Relaxed structures from a DFT study of gaseous IrMe(CO)3; name: tricarbonyl(methyl)iridium

They can include metastable forms and fragments. An ion may have rearranged or come apart. Learned potentials proposed many of the starting structures.

The neutral form of IrMe(CO)3 (4 C, 3 H, 1 Ir and 3 O atoms, singlet), relaxed in ωB97X-D3(BJ):
11
pbc="F F F"
Ir -0.225 0.209 0.408
C 0.748 -0.633 -1.295
H 0.377 -0.15 -2.205
H 1.834 -0.531 -1.29
H 0.52 -1.701 -1.375
C -1.111 0.972 1.92
O -1.637 1.43 2.821
C 1.531 0.761 0.981
O 2.58 1.06 1.281
C -1.846 -0.492 -0.378
O -2.77 -0.924 -0.868

The cation of IrMe(CO)3 (4 C, 3 H, 1 Ir and 3 O atoms, charge +1, doublet), relaxed in ωB97X-D3(BJ):
11
pbc="F F F"
Ir -0.219 0.172 0.401
C 0.746 -0.65 -1.281
H 0.691 0.098 -2.08
H 1.796 -0.875 -1.098
H 0.266 -1.562 -1.635
C -1.167 1.036 1.985
O -1.691 1.524 2.847
C 1.581 0.822 0.907
O 2.617 1.165 1.156
C -1.86 -0.628 -0.366
O -2.759 -1.101 -0.835

The anion of IrMe(CO)3 (4 C, 3 H, 1 Ir and 3 O atoms, charge -1, doublet), relaxed in ωB97X-D3(BJ):
11
pbc="F F F"
Ir -0.247 0.216 0.428
C 0.749 -0.648 -1.29
H 0.667 0.03 -2.147
H 1.814 -0.825 -1.113
H 0.308 -1.605 -1.583
C -1.114 0.966 1.915
O -1.648 1.428 2.83
C 1.484 0.834 0.921
O 2.565 1.176 1.18
C -1.825 -0.539 -0.321
O -2.753 -1.033 -0.819
